Relaxed surfaces of YZn (Pm-3m)

Miller indices refer to the conventional cell with roughly a = 3.6 Å. A slab's termination, or an adsorbate's site, needn't be the most stable one. Unless it was free, the lattice is the bulk crystal's, which may come from another functional.

A (211) slab (22 Y and 22 Zn atoms), relaxed in r2SCAN:
44
Lattice="6.1768 0 0 0 10.0866 0 0 0 31.3147" pbc="T T F"
Y 0.224 0.007 7.749
Zn 3.254 0.008 8.05
Y 4.244 7.46 9.035
Y 4.234 2.627 9.077
Zn 1.186 7.815 9.229
Zn 1.19 2.262 9.258
Zn 5.282 0.002 10.442
Y 1.682 5.051 10.362
Zn 4.748 5.055 10.693
Y 2.238 10.065 10.776
Zn 3.022 2.734 11.873
Zn 3.036 7.332 11.853
Y 6.111 2.493 12.022
Y 6.082 7.602 12.032
Zn 1.081 5.035 13.428
Y 4.136 0.025 13.527
Zn 0.966 0.015 13.584
Y 4.131 5.024 13.555
Y 2.076 7.583 14.818
Y 2.042 2.51 14.925
Zn 5.198 7.596 14.946
Zn 5.213 2.49 14.956
Y 0.017 5.055 16.39
Zn 3.022 5.075 16.358
Zn 3.038 10.056 16.369
Y 6.159 10.069 16.497
Zn 1.092 7.55 17.73
Y 4.104 2.541 17.76
Y 4.1 7.54 17.788
Zn 0.978 2.53 17.887
Y 2.125 5.072 19.293
Y 2.153 10.05 19.283
Zn 5.214 4.831 19.441
Zn 5.199 0.233 19.461
Y 5.998 7.586 20.538
Zn 3.488 2.51 20.621
Zn 2.954 7.563 20.873
Y 0.377 2.514 20.953
Zn 0.869 5.303 22.056
Zn 0.873 9.837 22.086
Y 4.002 4.938 22.237
Y 3.991 0.105 22.279
Zn 4.982 7.557 23.264
Y 1.835 7.558 23.566

A (111) slab (16 Y and 16 Zn atoms), relaxed in r2SCAN:
32
Lattice="5.0433 0 0 0 8.7353 0 0 0 31.7714" pbc="T T F"
Zn 0 0.018 8.023
Y 2.522 7.166 8.697
Y 0 2.98 8.764
Zn 2.522 1.365 9.514
Zn 0 5.879 9.738
Y 0 0.073 10.788
Y 2.522 4.296 10.811
Zn 2.522 7.251 11.692
Zn 0 2.922 11.813
Y 2.522 1.413 12.819
Y 0 5.864 12.813
Zn 2.522 4.353 13.825
Zn 0 0.015 13.866
Y 0 2.935 14.848
Y 2.522 7.255 14.841
Zn 2.522 1.442 15.873
Zn 0 5.837 15.898
Y 0 0.024 16.931
Y 2.522 4.344 16.924
Zn 0 2.927 17.947
Zn 2.522 7.264 17.906
Y 2.522 1.416 18.958
Y 0 5.866 18.953
Zn 2.522 4.358 19.958
Zn 0 0.028 20.079
Y 0 2.984 20.96
Y 2.522 7.207 20.983
Zn 2.522 1.4 22.033
Zn 0 5.915 22.258
Y 2.522 4.299 23.007
Y 0 0.113 23.074
Zn 2.522 7.261 23.748
